Relaxed structures from a DFT study of these cases:
- Sn in place of one Ti atom 1.3 Å below the Al-terminated Al3Ti(110) surface
- Sn in place of one Ti atom 4.0 Å below the Al-terminated Al3Ti(110) surface

They can include metastable forms, forms that only their symmetry keeps from distorting, and reference structures, such as a clean host or a free molecule. Many lattices were held, and may come from another functional. Learned potentials proposed many of the starting structures, and made any amorphous part.

A slab (42 Al, 1 Sn and 11 Ti atoms), relaxed in rev-vdW-DF2 with the first 18 atoms held:
54
Lattice="9.1961 0 0 -4.0263 7.6053 0 0 0 24.3" pbc="T T F"
Al 4.598 0 5.5
Al 6.992 1.268 5.5
Al 0.191 2.535 5.5
Al 2.585 3.803 5.5
Al 4.979 5.07 5.5
Al -1.823 6.338 5.5
Ti 0 0 6.854
Al 2.394 1.268 6.854
Ti 4.789 2.535 6.854
Al -2.013 3.803 6.854
Ti 0.381 5.07 6.854
Al 2.776 6.338 6.854
Al 4.598 0 8.209
Al 6.992 1.268 8.209
Al 0.191 2.535 8.209
Al 2.585 3.803 8.209
Al 4.979 5.07 8.209
Al -1.823 6.338 8.209
Ti 2.389 1.265 9.618
Al 4.788 2.535 9.575
Ti -2.008 3.805 9.618
Al 0.386 5.073 9.568
Al 5.164 7.603 9.569
Ti 2.775 6.338 9.673
Al 6.992 1.266 10.937
Al 0.19 2.535 10.923
Al 2.584 3.804 10.937
Al 4.978 5.071 10.937
Al -1.823 6.338 10.923
Al 0.573 7.604 10.936
Al 2.386 1.263 12.301
Ti 4.789 2.535 12.303
Al -2.004 3.807 12.301
Ti 0.391 5.075 12.268
Ti 5.161 7.6 12.268
Al 2.776 6.337 12.491
Al 4.564 0.009 13.633
Al 7.005 1.3 13.634
Al 0.191 2.535 13.613
Al 2.573 3.77 13.634
Al 5.014 5.062 13.634
Al -1.822 6.338 13.612
Ti 2.337 1.237 15.01
Ti -1.954 3.834 15.01
Al 4.789 2.535 15.117
Al 0.529 5.148 15.124
Al 5.024 7.528 15.123
Al 0.191 2.534 16.243
Al -1.823 6.338 16.243
Al 4.455 0.157 16.381
Al 6.944 1.472 16.381
Al 2.635 3.596 16.382
Al 5.121 4.915 16.38
Sn 2.771 6.335 17.167

A slab (42 Al, 1 Sn and 11 Ti atoms), relaxed in rev-vdW-DF2 with the first 18 atoms held:
54
Lattice="9.1961 0 0 -4.0263 7.6053 0 0 0 24.3" pbc="T T F"
Al 4.598 0 5.5
Al 6.992 1.268 5.5
Al 0.191 2.535 5.5
Al 2.585 3.803 5.5
Al 4.979 5.07 5.5
Al -1.823 6.338 5.5
Ti 0 0 6.854
Al 2.394 1.268 6.854
Ti 4.789 2.535 6.854
Al -2.013 3.803 6.854
Ti 0.381 5.07 6.854
Al 2.776 6.338 6.854
Al 4.598 0 8.209
Al 6.992 1.268 8.209
Al 0.191 2.535 8.209
Al 2.585 3.803 8.209
Al 4.979 5.07 8.209
Al -1.823 6.338 8.209
Al 0.002 0.001 9.562
Ti 2.393 1.267 9.628
Ti -2.012 3.803 9.628
Al 0.379 5.068 9.562
Al 4.788 2.535 9.686
Ti 2.775 6.338 9.677
Al 7.02 1.28 10.909
Al 0.19 2.535 10.943
Al 2.557 3.79 10.909
Al 5.005 5.086 10.909
Al -1.823 6.337 10.943
Al 0.545 7.589 10.908
Al 2.36 1.25 12.32
Al -1.977 3.823 12.32
Ti 0.416 5.089 12.285
Al 2.774 6.341 12.341
Ti 5.136 7.587 12.285
Sn 4.79 2.536 13.174
Al 0.192 2.535 13.664
Al -1.822 6.338 13.664
Al 7.147 1.157 13.764
Al 2.432 3.915 13.762
Al 4.973 5.261 13.764
Al 0.577 7.415 13.763
Ti 2.458 1.301 15.124
Ti 7.119 3.768 15.124
Ti 2.775 6.338 15.058
Al 0.058 0.031 15.259
Al 0.322 5.039 15.256
Al 4.788 2.534 16.016
Al 0.19 2.535 16.335
Al -1.823 6.336 16.334
Al 7.041 1.195 16.396
Al 2.536 3.875 16.395
Al 4.946 5.151 16.396
Al 0.604 7.523 16.395
